Computed properties of Fr3AtI2Br3Cl3 (Cm)

Fr3AtI2Br3Cl3 was derived from FrIBrCl (R3m; itself a constructed crystal) by replacing 33.3% of the I by At in an ordered pattern.

We optimised the atoms and lattice with plane-wave r2SCAN in our DFT code, keeping the symmetry. We then ran the hybrid HSE06 (VASP) on the result. For comparison we relaxed it with PBEsol (our DFT code).

Computing times, on virtual CPUs of a shared AMD EPYC server
Method | k-points | One run
r2SCAN (our DFT code) | 4×3×4 | 2.7 min on 2 CPUs
PBEsol (our DFT code) | 4×3×4 | 2.5 min on 2 CPUs
r2SCAN+D3(BJ)-ATM (our DFT code) | 4×3×4 | 90 s on 2 CPUs
TASK (VASP) | 4×3×4 | not given
HSE06 (VASP) | 2×2×2 | not given
HSEsol (our DFT code) | 2×2×2 | 1.9 min on 2 CPUs
One run is the wall time to compute the 12-atom cell from scratch, at fixed geometry with those k-points, plus any analysis of its bands, orbitals and charges, which differs between methods.

Spin-orbit coupling is left out of the properties listed below, though the crystal holds I. The formation energy's elemental references include the Br2 molecule and the I2 molecule. Spin-orbit coupling splits the 6p bands of At by 2 eV or more, so the gaps, masses and densities of states of a method without it are rough.

The crystal is monoclinic (Cm). Its primitive cell in POSCAR format:
Fr3AtI2Br3Cl3
1.0
-3.2964 5.7096 0
6.5937 3.8069 -4.2908
0.0003 -3.8062 -8.5806
Cl Br At I Fr
3 3 1 2 3
Direct
0.811 0.9055 0.622
0.1414 0.5704 0.2828
0.4748 0.2378 0.9497
0.5304 0.7656 0.0609
0.8677 0.4333 0.7355
0.2013 0.1008 0.4025
0.6737 0.837 0.3475
0.0077 0.5023 0.0155
0.3407 0.1718 0.6815
0.0007 0.0007 0.0014
0.3355 0.6663 0.6711
0.6679 0.335 0.3358

Property | r2SCAN | HSE06 | PBEsol
Band gap (eV) | 2.26 | 3.02 | 1.87
Formation energy (eV/atom) | −1.324 | n/a | −1.188
Volume per atom (Å³) | 40.38 | n/a | 37.95
Mean static permittivity | 7.7 | n/a | n/a

In r2SCAN the gap is nearly direct in this ordered cell; the valence edge is mainly I p, At p and Br p.

At 0 K, r2SCAN finds no imaginary vibration at the zone centre, though PBEsol finds a vibration that is very soft or unstable.